Relaxed structures: amorphous Ge59Zr22Hf19 oxide

A learned potential made each cell by melting and quenching, and DFT then relaxed it at 0 K.

A cell of the glass, with its volume free (Ge20Hf6O66Zr7), relaxed in r2SCAN+rVV10:
99
Lattice="11.0505 0 0 0 11.0505 0 0 0 11.0505" pbc="T T T"
O 4.757 1.514 0.149
Zr 2.19 4.354 0.059
O 2.711 10.64 0.087
O 4.311 4.298 0.344
O 0.259 4.668 0.318
O 2.34 6.498 0.304
O 0.455 9.026 0.274
O 8.901 10.028 0.281
Ge 1.431 0.767 0.434
O 9.348 7.134 0.526
O 4.375 8.685 0.585
Ge 8.113 3.472 0.816
O 2.067 2.341 0.955
Ge 10.133 5.687 1.123
O 6.415 3.808 1.2
Hf 4.618 10.813 1.167
O 8.81 2.007 1.516
O 6.64 0.291 1.583
O 0.646 0.223 1.916
O 8.861 4.753 2.092
O 2.141 8.556 2.065
O 2.759 4.514 2.254
Hf 4.911 4.755 2.332
O 0.117 6.157 2.48
Zr 2.019 6.511 2.488
O 3.531 0.687 2.625
Ge 7.738 1.128 2.639
Ge 0.863 9.666 2.637
O 4.329 6.708 2.657
Hf 2.479 2.468 3.049
O 10.481 8.75 3.03
O 4.843 9.63 3.035
O 0.65 3.168 3.35
O 8.849 0.1 3.432
O 6.48 5.168 3.483
O 7.061 2.342 3.694
O 4.432 3.217 3.654
Ge 8.177 5.38 3.696
Ge 4.785 8.006 3.743
O 8.769 6.973 3.913
O 1.647 10.122 4.159
O 2.332 6.175 4.418
Zr 3.636 10.661 4.51
O 6.244 7.563 4.568
Ge 9.82 8.269 4.606
Ge 5.638 2.391 4.715
O 2.319 1.442 4.838
O 8.858 4.239 4.806
Hf 10.577 3.33 4.876
Ge 9.16 0.048 5.148
O 5.142 0.787 5.108
O 3.817 8.553 5.122
O 8.31 9.257 5.125
O 10.34 1.433 5.382
O 10.514 9.993 5.356
Ge 1.927 5.472 5.915
Ge 6.965 8.418 5.882
Zr 1.047 0.165 5.975
O 0.446 4.579 6.047
O 10.575 7.503 5.972
O 7.889 0.744 6.124
O 5.931 3.227 6.235
O 3.062 4.244 6.476
O 2.706 10.199 6.579
O 6.098 9.654 6.836
O 1.933 6.802 7.045
O 7.655 7.355 7.061
O 1.076 2.07 7.338
Zr 3.3 8.317 7.283
O 4.903 6.96 7.354
Ge 7.113 10.986 7.453
O 3.699 1.87 7.604
Ge 5.318 2.512 7.728
Ge 2.473 3.1 7.674
O 11.009 10.89 7.73
Hf 11.031 7.462 7.902
Ge 6.44 6.564 8.089
O 7.29 5.055 8.241
O 6.164 1.107 8.312
Ge 10.94 1.35 8.537
O 9.627 2.491 8.457
O 10.48 5.659 8.466
Zr 9.076 4.395 8.779
O 8.204 10.644 8.753
O 1.591 8.329 8.858
O 5.247 3.602 9.084
O 9.791 8.349 9.123
O 2.161 3.82 9.212
O 3.946 8.782 9.162
O 6.428 7.307 9.736
O 0.285 1.201 10.238
Ge 5.36 8.602 10.171
O 5.999 10.205 10.438
O 7.316 2.416 10.482
Zr 7.657 0.271 10.553
O 8.876 4.578 10.746
Ge 5.484 3.029 10.756
Hf 2.336 8.494 10.766
Ge 9.866 8.654 10.829

A cell of the glass, with its volume free (Ge19Hf7O66Zr7), relaxed in r2SCAN+rVV10:
99
Lattice="10.8578 0 0 0 10.8578 0 0 0 10.8578" pbc="T T T"
O 5.87 1.71 0.23
O 0.628 6.166 0.398
Ge 5.063 0.122 0.454
O 4.188 3.734 0.731
O 6.184 5.524 0.723
O 9.875 10.264 0.673
Ge 10.191 5.125 0.751
Ge 5.116 6.885 0.83
O 7.853 7.931 0.813
Hf 6.397 3.575 0.889
O 10.541 3.426 1.066
O 6.733 10.218 1.145
O 1.563 1.373 1.453
O 3.585 6.256 1.506
Zr 1.519 7.501 1.548
O 1.956 4.386 1.988
O 4.24 10.817 1.988
O 7.895 3.1 2.058
O 10.491 8.008 2.142
Ge 6.945 8.701 2.123
Ge 1.037 2.914 2.2
O 5.352 8.006 2.185
Ge 10.618 9.739 2.164
Ge 3.68 4.609 2.336
O 9.423 5.383 2.414
O 1.526 9.808 2.535
O 5.288 3.531 2.775
Ge 9.188 3.683 3.039
Zr 2.839 0.364 3.275
O 1.648 6.901 3.43
O 10.609 2.695 3.462
O 9.855 10.649 3.467
O 2.317 2.472 3.584
O 7.831 8.429 3.59
O 6.492 5.927 3.784
O 3.739 5.095 4.069
Zr 8.417 6.542 4.125
Ge 5.761 2.747 4.3
O 4.671 1.371 4.4
O 7.326 2.066 4.621
O 8.844 4.245 4.702
Ge 2.341 6.079 4.758
O 3.392 10.027 4.876
O 1.254 0.865 4.989
Ge 10.709 10.696 4.984
Ge 1.479 2.722 5.229
O 1.322 4.604 5.155
O 3.681 7.285 5.268
Zr 5.431 6.066 5.435
O 10.074 6.595 5.362
O 0.58 9.169 5.424
O 5.482 3.849 5.726
Zr 8.747 2.506 6.033
O 7.514 6.22 5.951
Hf 4.782 0.174 6.069
O 9.513 0.451 6.135
O 10.814 2.92 6.206
Hf 2.585 8.733 6.306
O 2.809 2.473 6.396
O 1.494 6.838 6.378
O 8.612 8.667 6.499
Hf 10.631 5.018 6.626
O 3.764 5.118 6.924
Hf 10.445 8.007 6.896
O 6.368 10.228 6.851
Ge 4.2 3.345 7.038
O 5.813 7.561 6.972
O 5.125 1.752 7.222
O 7.685 1.651 7.443
O 3.785 9.949 7.426
Ge 7.613 7.19 7.484
Hf 8.214 10.413 7.54
O 8.99 3.995 7.558
O 9.494 6.535 7.881
O 1.16 8.998 7.868
Ge 2.614 6.014 8.031
O 3.34 7.624 7.995
O 1.114 5.072 8.082
O 6.966 5.849 8.537
Hf 5.108 8.703 8.528
O 7.351 8.6 8.732
O 4.482 3.303 8.86
O 9.806 9.317 8.891
Zr 6.294 1.584 8.995
Ge 8.142 4.668 8.984
O 7.91 0.317 9.42
O 0.815 0.499 9.507
Ge 0.653 9.61 9.458
O 5.532 10.467 9.612
O 7.177 3.352 9.741
O 3.169 5.621 9.69
O 1.893 2.973 10.043
Ge 3.333 3.95 10.06
O 4.904 7.879 10.3
O 3.51 0.602 10.391
O 8.964 5.205 10.413
Zr 8.311 9.486 10.518
Ge 1.959 1.291 10.556
O 1.443 8.8 10.753

A cell of the glass, with its volume free (Ge20Hf6O68Zr8), relaxed in r2SCAN+rVV10:
102
Lattice="10.7568 0 0 0 10.7568 0 0 0 10.7568" pbc="T T T"
O 2.667 2.836 0.142
O 9.595 4.057 0.233
Zr 1.436 1.249 0.319
O 7.927 0.107 0.356
O 1.487 5.238 0.532
Zr 10.492 5.985 0.537
Hf 1.341 8.707 0.499
Ge 4.536 7.306 0.646
O 4.256 5.344 0.682
O 10.197 1.497 1.042
Ge 2.85 4.317 0.994
O 2.899 7.694 1.044
O 7.421 2.72 1.114
O 5.197 8.944 1.213
Ge 4.627 1.287 1.322
Zr 6.21 4.608 1.44
O 6.134 6.7 1.438
O 3.046 0.662 1.526
Ge 9.196 2.866 1.453
O 10.662 7.787 1.653
Hf 9.278 10.3 1.759
O 0.769 10.363 1.822
O 4.737 2.997 1.929
Ge 6.436 8.304 2.271
O 8.069 8.788 2.278
O 5.729 0.481 2.415
O 7.893 4.925 2.452
O 2.437 3.908 2.739
O 10.638 5.477 2.74
O 8.406 0.895 3.071
O 9.704 3.145 3.101
O 5.012 5.052 3.322
Ge 6.788 0.996 3.717
Ge 9.132 4.821 3.748
Zr 10.733 7.502 3.705
O 1.87 8.783 3.704
Ge 1.026 10.339 3.667
O 5.831 7.885 3.883
O 10.12 9.628 3.854
Hf 4.182 3.234 4.031
Ge 1.417 4.813 3.957
O 0.984 1.371 4.116
O 1.753 6.515 4.111
O 6.202 2.629 4.217
O 9.041 6.489 4.411
Ge 5.353 6.326 4.488
O 0.021 4.367 4.949
O 3.666 1.412 5.046
O 6.342 10.68 4.994
O 8.354 3.721 5.11
O 2.69 4.162 5.11
Hf 10.069 2.437 5.165
O 6.711 5.646 5.37
O 4.029 6.489 5.628
O 1.289 10.25 5.608
Hf 2.413 7.918 5.7
O 3.923 9.226 5.708
Ge 2.097 1.091 5.811
O 0.222 7.853 5.828
O 8.196 8.7 5.814
O 9.101 0.832 5.874
Ge 6.708 3.644 5.946
O 4.907 3.891 5.893
Zr 8.147 6.843 6.309
Zr 9.862 9.658 6.267
Zr 4.936 10.678 6.361
O 0.944 2.267 6.483
Ge 3.408 4.909 6.733
O 6.729 1.984 6.785
O 1.982 6.069 6.908
O 9.509 5.695 7.157
O 9.438 2.855 7.317
O 2.903 0.492 7.395
Ge 8.287 1.488 7.51
O 7.137 4.498 7.599
O 2.916 3.448 7.703
O 2.017 8.448 7.706
O 6.661 7.051 7.87
O 0.093 10.448 7.948
Hf 0.355 6.688 8.016
O 9.601 8.237 7.971
Ge 1.288 3.098 8.128
O 5.554 9.808 8.076
O 8.334 10.552 8.069
O 4.362 5.417 8.167
Ge 1.77 10.107 8.229
O 0.394 4.529 8.615
Ge 5.989 5.506 8.63
Zr 8.971 4.329 8.826
Ge 6.177 8.454 8.92
O 7.964 2.258 9.221
Ge 9.07 9.397 9.24
O 0.892 1.855 9.253
O 9.397 6.131 9.603
O 4.997 7.391 9.697
O 0.814 7.342 9.914
O 7.605 8.611 9.887
O 2.05 10.224 9.994
O 6.709 4.875 10.117
O 5.378 1.377 10.466
Ge 7.12 1.494 10.561
O 10.121 9.642 10.608

A cell of the glass, with its volume free (Ge20Hf6O66Zr7), relaxed in r2SCAN+rVV10:
99
Lattice="10.8512 0 0 0 10.8512 0 0 0 10.8512" pbc="T T T"
Zr 8.695 7.387 0.213
Zr 5.952 9.222 0.159
O 3.341 0.681 0.39
O 10.29 3.46 0.356
O 7.398 3.112 0.451
Hf 5.614 4.325 0.602
O 10.771 7.188 0.75
O 6.541 7.347 0.71
O 3.935 8.758 0.68
Ge 2.607 10.004 0.714
Ge 8.986 10.571 0.666
O 2.144 4.245 0.93
O 5.909 0.109 1.16
O 7.874 9.33 1.188
O 4.652 2.865 1.291
Ge 0.834 3.21 1.445
Ge 4.606 1.183 1.533
O 4.596 5.868 1.506
Ge 3.424 7.158 1.475
O 9.872 0.849 1.582
Zr 8.704 4.276 1.687
O 8.589 6.364 2.052
O 6.734 4.711 2.235
O 1.959 9.897 2.318
O 1.434 1.88 2.375
Ge 0.296 7.349 2.476
O 10.797 4.26 2.611
O 2.056 7.211 2.574
Hf 6.455 6.677 2.709
O 10.225 8.824 2.83
O 4.659 7.992 2.924
O 8.649 2.757 3.144
O 4 1.018 3.167
Ge 9.296 1.184 3.278
O 8.274 10.657 3.554
Zr 1.851 0.377 3.715
O 7.411 8.016 3.799
O 10.748 6.421 3.932
Ge 8.794 9 3.892
Ge 0.437 4.778 4.245
O 10.725 0.782 4.284
O 2.157 4.394 4.355
O 5.434 6.109 4.403
Ge 4.246 8.3 4.607
O 3.603 10.016 4.677
O 6.266 0.86 4.803
Ge 4.522 0.677 4.954
O 4.733 3.371 4.99
O 2.88 1.551 5.271
O 2.91 7.44 5.338
Ge 3.036 3.345 5.437
O 10.454 3.793 5.379
Ge 5.744 4.777 5.434
O 7.435 4.424 5.497
O 9.341 8.993 5.56
O 1.189 9.798 5.576
O 5.389 8.63 5.863
O 8.734 1.276 5.996
Zr 10.375 10.82 6.248
O 0.387 7.029 6.346
Ge 1.666 8.202 6.306
Ge 6.963 0.929 6.445
Zr 8.836 3.492 6.525
O 5.019 0.611 6.858
O 4.889 5.101 6.943
O 2.539 3.502 7.096
O 7.492 7.278 7.104
Hf 9.456 7.349 7.132
O 0.416 1.434 7.302
O 6.977 2.471 7.329
O 9.425 5.263 7.466
O 7.332 10.373 7.566
Zr 6.069 8.46 7.662
O 9.896 9.531 7.839
O 1.96 8.357 8.023
Ge 1.751 2.245 8.08
O 2.797 0.907 8.525
Ge 4.501 0.601 8.593
O 9.13 3.043 8.608
Ge 5.158 5.394 8.606
O 5.153 7.1 8.867
Ge 8.592 9.956 8.933
O 9.894 7.198 9.137
O 1.041 5.696 9.19
O 5.023 9.856 9.165
Hf 10.094 4.684 9.329
Hf 7.318 2.483 9.421
O 1.3 3.296 9.416
O 6.417 4.464 9.424
O 5.481 1.711 9.483
O 7.442 8.689 9.489
O 3.98 4.608 9.73
Hf 1.001 7.778 9.686
O 8.241 0.569 9.989
Ge 2.281 4.881 10.157
O 9.744 9.443 10.375
O 1.458 9.538 10.437
O 8.707 5.379 10.579
O 2.542 6.717 10.752

A cell of the glass, with its volume free (Ge19Hf7O66Zr7), relaxed in r2SCAN+rVV10:
99
Lattice="10.8032 0 0 0 10.8032 0 0 0 10.8032" pbc="T T T"
O 7.219 2.189 0.008
Zr 8.919 1.261 0.118
O 4.84 3.412 0.199
Ge 3.191 0.596 0.268
O 6.567 5.853 0.357
O 2.535 9.789 0.438
O 3.949 6.386 0.455
O 7.923 10.376 0.522
O 0.011 10.724 0.603
Ge 3.668 4.676 0.661
Ge 1.094 2.92 0.769
O 1.933 4.428 0.825
Hf 8.268 8.544 0.874
Ge 6.244 2.968 1.2
O 1.158 7.95 1.2
O 3.491 1.452 1.739
O 8.79 6.487 1.829
Ge 7.182 5.778 2.045
O 6.656 8.064 2.025
O 7.298 4.02 2.127
O 9.741 8.88 2.237
O 9.191 0.961 2.414
O 0.951 2.369 2.408
O 4.174 4.517 2.394
O 6.1 1.72 2.476
Hf 2.438 8.844 2.488
Ge 10.538 10.493 2.455
O 4.451 9.935 2.58
Ge 4.644 0.881 2.908
O 4.099 7.629 2.907
O 1.422 10.504 2.922
Zr 10.538 6.872 3.008
O 0.796 5.207 3.171
Ge 4.439 5.93 3.342
Ge 5.704 8.815 3.284
O 6.196 6.049 3.53
Ge 0.605 3.548 3.687
O 6.879 10.197 3.68
Ge 8.269 0.387 3.868
O 9.678 3.453 3.864
O 1.112 8.178 3.957
O 9.829 10.328 4.275
O 4.125 0.955 4.514
O 3.185 5.775 4.55
O 9.554 6.719 4.638
O 5.333 8.539 5.012
O 1.478 2.936 5.075
O 7.959 1.477 5.192
O 5.69 3.471 5.429
Hf 8.77 3.477 5.569
Hf 0.2 9.348 5.627
O 7.72 5.258 5.931
Zr 4.898 1.814 6.104
Ge 3.238 6.48 6.113
O 1.179 0.12 6.215
O 5.031 6.267 6.419
Ge 9.179 6.372 6.374
Ge 6.074 7.771 6.398
O 7.8 7.898 6.425
O 2.482 8.092 6.427
Ge 1.163 1.895 6.49
O 10.079 2.177 6.619
O 10.029 4.73 6.678
O 10.408 7.775 6.824
O 3.032 1.834 6.917
O 9.495 10.118 6.877
O 6.165 0.63 7.142
Hf 6.231 4.41 7.111
O 2.373 5.315 7.053
Hf 8.284 0.887 7.338
O 7.765 3.036 7.386
O 4.997 3.051 7.931
O 5.524 8.338 7.971
O 1.22 2.764 8.14
Ge 2.612 8.752 8.107
O 3.639 10.097 8.064
O 8.843 6.526 8.217
Zr 9.034 8.605 8.295
Zr 10.081 3.598 8.568
O 7.669 10.143 8.632
O 6.214 5.73 8.695
Hf 3.27 2.574 8.787
Ge 2.064 5.632 8.76
Zr 5.569 10.249 8.837
O 3.06 7.196 8.94
O 1.108 9.181 8.931
O 9.285 1.525 8.972
O 0.465 5.275 9.204
O 3.238 4.507 9.458
Ge 7.776 5.888 9.592
O 8.638 4.427 9.749
O 4.361 0.982 9.804
O 7.537 7.696 9.901
Zr 5.223 7.211 9.978
O 9.883 8.524 10.229
O 5.195 9.097 10.438
O 2.06 1.84 10.463
Ge 0.709 9.166 10.704
O 10.375 2.88 10.789

A cell of the glass, with its volume free (Ge20Hf6O68Zr8), relaxed in r2SCAN+rVV10:
102
Lattice="11.0269 0 0 0 11.0269 0 0 0 11.0269" pbc="T T T"
O 6.461 0.723 0
Ge 3.37 10.6 0.013
O 3.702 3.964 0.213
Ge 5.596 8.242 0.329
Zr 9.586 8.012 0.366
O 4.115 9.156 0.673
O 10.074 10.121 0.675
O 0.483 3.242 0.811
O 8.362 3.229 0.8
O 3.885 0.829 1.118
O 3.562 6.282 1.277
Ge 1.654 6.384 1.326
Ge 5.586 1.177 1.441
O 10.845 6.535 1.411
O 5.695 2.91 1.655
O 0.944 0.762 2.101
Ge 7.36 3.852 2.084
O 6.191 5.197 2.106
O 5.672 7.798 2.093
Zr 4.096 4.316 2.183
Ge 10.603 10.748 2.199
Ge 1.083 2.502 2.291
O 2.133 7.811 2.437
O 8.718 8.108 2.358
O 1.607 5.027 2.488
O 8.656 5.273 2.665
Ge 3.922 7.414 2.692
O 6.381 0.403 2.766
O 2.765 2.688 2.765
O 0.068 9.249 2.985
Hf 10.658 5.241 3.1
O 9.303 0.251 3.186
Zr 7.216 6.725 3.174
O 10.765 3.122 3.334
O 7.611 2.99 3.572
O 4.147 5.944 3.693
Ge 9.753 8.285 3.863
Hf 7.766 1.123 3.985
O 10.981 6.991 4.047
O 3.721 8.716 3.999
O 4.611 3.37 4.208
Zr 1.567 8.498 4.428
O 4.439 0.256 4.706
O 1.369 1.773 4.767
Hf 3.358 1.901 4.789
O 8.497 7.433 4.758
O 6.622 5.883 4.856
O 6.325 8.76 4.948
O 0.209 4.666 5.128
Ge 4.837 9.618 5.13
Ge 0.047 2.811 5.25
O 10.504 9.203 5.298
O 9.457 2.085 5.45
Zr 4.831 4.961 5.491
O 2.067 7.023 5.638
O 1.981 10.025 5.657
O 7.422 0.603 5.881
O 2.837 4.405 6.111
Ge 1.433 5.469 6.197
Hf 7.174 7.315 6.353
O 5.912 3.762 6.656
O 5.171 6.586 6.739
O 3.128 1.506 6.847
O 4.376 9.406 6.842
Ge 8.683 1.289 6.873
O 0.425 2.914 7.028
Ge 10.061 9.47 6.958
O 8.462 8.851 7.191
O 8.274 6.053 7.443
O 9.882 0.139 7.489
Zr 2.577 10.264 7.464
O 0.579 6.009 7.625
Ge 1.807 2.218 7.817
O 0.479 9.138 7.944
O 8.174 2.451 8.066
Ge 6.609 3.308 8.149
O 6.484 8.13 8.232
Zr 4.537 7.518 8.353
O 1.395 0.617 8.486
O 7.001 10.835 8.524
O 3.181 5.908 8.712
O 2.788 8.545 8.68
O 5.401 2.223 8.822
Hf 1.309 7.219 8.985
Ge 7.621 9.24 8.996
Ge 8.42 5.513 9.08
O 2.098 3.277 9.163
O 6.929 4.56 9.325
Ge 5.779 0.652 9.431
O 9.824 4.527 9.403
O 4.195 10.825 9.43
O 9.275 9.272 9.558
Zr 10.98 10.56 9.778
Ge 2.836 4.654 9.94
O 10.158 1.273 10.024
O 5.119 7.058 10.213
O 8.499 6.718 10.355
O 0.316 8.116 10.419
O 1.577 5.816 10.601
Hf 9.931 3.067 10.687
O 7.063 9.024 10.809
O 1.699 10.437 10.813
